Relaxed point defects in NaSmS2 (R-3m)

Each is one defect in a periodic cell, named by the atoms that it adds and removes. Nearby atoms may have rearranged, and its site needn't be the most stable one. Unless it was free, the lattice is the bulk crystal's, which may come from another functional.

P in place of one S atom (Na12PS23Sm12, charge +3), loosely relaxed in r2SCAN+rVV10:
48
Lattice="-8.0938 2.3365 -6.5786 -2.0234 -8.1777 -6.5786 -10.1172 1.1682 6.5786" pbc="T T T"
Sm -10.359 -3 -9.956
P -9.357 -5.398 -9.401
S -6.184 -5.929 -8.304
S -8.212 -2.369 -8.296
S -12.24 -2.28 -8.239
Na -16.081 -4.756 -6.621
Na -10.166 -1.188 -6.55
Na -12.296 -4.573 -6.462
Na -14.261 -1.215 -6.511
Na -7.998 -4.615 -6.437
S -8.117 -7.024 -4.83
S -14.248 -3.501 -4.773
S -10.145 -3.519 -4.836
S -6.055 -3.5 -4.807
S -12.182 -0.025 -4.839
S -8.061 0.022 -4.765
S -3.982 -6.996 -4.744
S -18.47 -3.648 -4.56
Sm -5.777 0.705 -3.402
Sm -10.256 1.083 -3.412
Sm -14.099 -5.853 -3.274
Sm -6.134 -5.848 -3.258
Sm -12.172 -2.377 -3.253
Sm -8.135 -2.397 -3.262
Sm -4.043 -2.332 -3.267
Sm -14.209 1.161 -3.253
Sm -10.124 -5.842 -3.25
Sm -16.189 -2.334 -3.161
S -10.104 -1.114 -1.762
S -12.082 2.318 -1.761
S -12.149 -4.674 -1.68
S -8.127 -4.696 -1.675
S -6.076 -1.275 -1.672
S -14.19 -1.185 -1.723
S -2.044 -1.175 -1.714
S -16.186 2.334 -1.683
Na -12.034 0.064 -0.072
Na -14.183 -3.456 -0.022
Na -10.137 -3.373 -0.042
Na -0.082 -0.052 -0.029
Na -16.154 -0.043 -0.028
Na -4.093 -0.031 0.028
Na -8.082 -0.183 0.117
S -12.104 -2.115 1.599
S -13.958 1.089 1.597
S -10.072 1.197 1.732
S -8.134 -2.405 1.808
Sm -10.094 -1.097 3.307

P in place of one S atom (Na12PS23Sm12, atomic moments summing to 0.5 μB), loosely relaxed in r2SCAN+rVV10:
48
Lattice="-8.0938 2.3365 -6.5786 -2.0234 -8.1777 -6.5786 -10.1172 1.1682 6.5786" pbc="T T T"
Na -10.116 -5.84 -13.148
Sm -10.125 -3.445 -9.852
P -10.105 -5.832 -8.285
S -6.028 -5.846 -8.312
S -12.161 -2.309 -8.314
S -8.077 -2.296 -8.312
Na -16.211 -4.67 -6.576
Na -12.209 -4.613 -6.588
Na -8.036 -4.637 -6.587
Na -10.114 -1.151 -6.579
S -8.091 -7.011 -4.856
S -10.119 -3.498 -4.86
S -12.165 -0.012 -4.853
S -4.033 -7.015 -4.817
S -18.241 -3.519 -4.789
S -14.186 -3.499 -4.839
S -6.065 -3.499 -4.84
S -8.091 0.014 -4.817
Sm -14.155 -5.838 -3.302
Sm -10.108 -5.832 -3.312
Sm -6.071 -5.839 -3.292
Sm -16.193 -2.339 -3.269
Sm -12.146 -2.34 -3.299
Sm -8.096 -2.339 -3.291
Sm -4.036 -2.334 -3.297
Sm -10.158 1.145 -3.289
Sm -6.024 1.136 -3.275
Sm -14.171 1.164 -3.299
S -12.131 -4.679 -1.753
S -2.01 -1.159 -1.751
S -16.189 2.351 -1.755
S -8.097 -4.677 -1.746
S -14.161 -1.167 -1.741
S -10.13 -1.195 -1.742
S -6.056 -1.2 -1.739
S -12.174 2.341 -1.745
Na -14.15 -3.515 0.001
Na -10.123 -3.526 0
Na -6.082 -3.511 -0.007
Na -8.072 -0.089 -0.008
Na -16.188 0.02 0
Na -12.133 0.007 -0.019
Na -4.034 -0.001 -0.002
S -8.101 -2.357 1.739
S -12.138 -2.32 1.729
S -14.149 1.159 1.732
S -10.099 1.178 1.705
Sm -10.111 -1.162 3.277

P in place of one S atom (Na12PS23Sm12, charge +2, atomic moments summing to 0.5 μB), loosely relaxed in r2SCAN+rVV10:
48
Lattice="-8.0938 2.3365 -6.5786 -2.0234 -8.1777 -6.5786 -10.1172 1.1682 6.5786" pbc="T T T"
S -8.526 -4.921 -10.803
Sm -10.359 -3.076 -9.917
P -9.589 -5.535 -8.984
S -6.062 -5.933 -8.306
S -8.17 -2.286 -8.309
S -12.261 -2.271 -8.245
Na -16.056 -4.76 -6.654
Na -10.123 -1.17 -6.556
Na -8.157 2.301 -6.572
Na -12.272 -4.573 -6.501
Na -7.99 -4.616 -6.519
Na -14.252 -1.212 -6.518
S -8.12 -7.023 -4.857
S -10.142 -3.52 -4.86
S -12.152 -0.007 -4.852
S -4.067 -6.946 -4.828
S -14.25 -3.488 -4.787
S -6.051 -3.493 -4.831
S -8.049 -0.049 -4.827
Sm -10.166 1.142 -3.445
Sm -14.103 -5.843 -3.273
Sm -10.118 -5.84 -3.282
Sm -6.131 -5.836 -3.301
Sm -8.121 -2.393 -3.301
Sm -12.152 -2.347 -3.282
Sm -4.035 -2.33 -3.291
Sm -5.819 0.749 -3.338
Sm -14.179 1.162 -3.281
Sm -16.214 -2.352 -3.142
S -10.088 -1.097 -1.791
S -12.068 2.328 -1.789
S -12.118 -4.66 -1.705
S -8.13 -4.696 -1.698
S -6.077 -1.3 -1.667
S -14.183 -1.18 -1.734
S -2.03 -1.171 -1.736
S -16.165 2.351 -1.704
Na -10.123 -3.345 -0.084
Na -12.044 0.057 -0.082
Na -14.178 -3.499 -0.03
Na -16.192 -0.017 -0.031
Na -4.052 -0.005 0.024
Na -8.078 -0.16 0.084
S -12.11 -2.161 1.622
S -14 1.104 1.623
S -10.073 1.197 1.706
S -8.126 -2.418 1.794
Sm -10.09 -1.113 3.307
